Relaxed crystal structures

GdSeCl (Pmmn), relaxed in r2SCAN+rVV10:
{"group": "Pmmn", "origin": 2, "cell": {"a": 4.112, "b": 5.642, "c": 7.548}, "sites": [["Gd", "2a", 0.25, 0.25, 0.1623], ["Se", "2b", 0.25, 0.75, 0.1079], ["Cl", "2b", 0.25, 0.75, 0.6071]]}

GdSI (Pmmn), relaxed in r2SCAN+rVV10:
{"group": "Pmmn", "origin": 2, "cell": {"a": 4.231, "b": 5.376, "c": 9.202}, "sites": [["Gd", "2a", 0.25, 0.25, 0.1248], ["S", "2b", 0.25, 0.75, 0.0688], ["I", "2b", 0.25, 0.75, 0.6346]]}

MnCl2 (Pmmn), relaxed in r2SCAN+rVV10:
{"group": "Pmmn", "origin": 2, "cell": {"a": 3.669, "b": 5.06, "c": 7.311}, "sites": [["Mn", "2a", 0.25, 0.25, 0.1721], ["Cl", "2b", 0.25, 0.75, 0.0975], ["Cl", "2b", 0.25, 0.75, 0.6236]]}

MnICl (Pmmn), relaxed in r2SCAN+rVV10:
{"group": "Pmmn", "origin": 2, "cell": {"a": 4.03, "b": 4.779, "c": 9.256}, "sites": [["Mn", "2a", 0.25, 0.25, 0.1492], ["Cl", "2b", 0.25, 0.75, 0.0664], ["I", "2b", 0.25, 0.75, 0.6544]]}

GdSeI (Pmmn), relaxed in r2SCAN+rVV10:
{"group": "Pmmn", "origin": 2, "cell": {"a": 4.282, "b": 5.677, "c": 8.868}, "sites": [["Gd", "2a", 0.25, 0.25, 0.1294], ["Se", "2b", 0.25, 0.75, 0.0892], ["I", "2b", 0.25, 0.75, 0.6244]]}

GdSI (Pmmn), relaxed in r2SCAN+D4:
{"group": "Pmmn", "origin": 2, "cell": {"a": 4.243, "b": 5.372, "c": 9.391}, "sites": [["Gd", "2a", 0.25, 0.25, 0.1234], ["S", "2b", 0.25, 0.75, 0.0659], ["I", "2b", 0.25, 0.75, 0.6405]]}

GdOCl (Pmmn), relaxed in r2SCAN+rVV10:
{"group": "Pmmn", "origin": 2, "cell": {"a": 3.848, "b": 4.182, "c": 8.288}, "sites": [["Gd", "2a", 0.25, 0.25, 0.1315], ["O", "2b", 0.25, 0.75, 0.0289], ["Cl", "2b", 0.25, 0.75, 0.6391]]}

GdSAt (Pmmn), relaxed in r2SCAN+rVV10:
{"group": "Pmmn", "origin": 2, "cell": {"a": 4.269, "b": 5.369, "c": 9.523}, "sites": [["Gd", "2a", 0.25, 0.25, 0.1196], ["S", "2b", 0.25, 0.75, 0.0646], ["At", "2b", 0.25, 0.75, 0.6363]]}
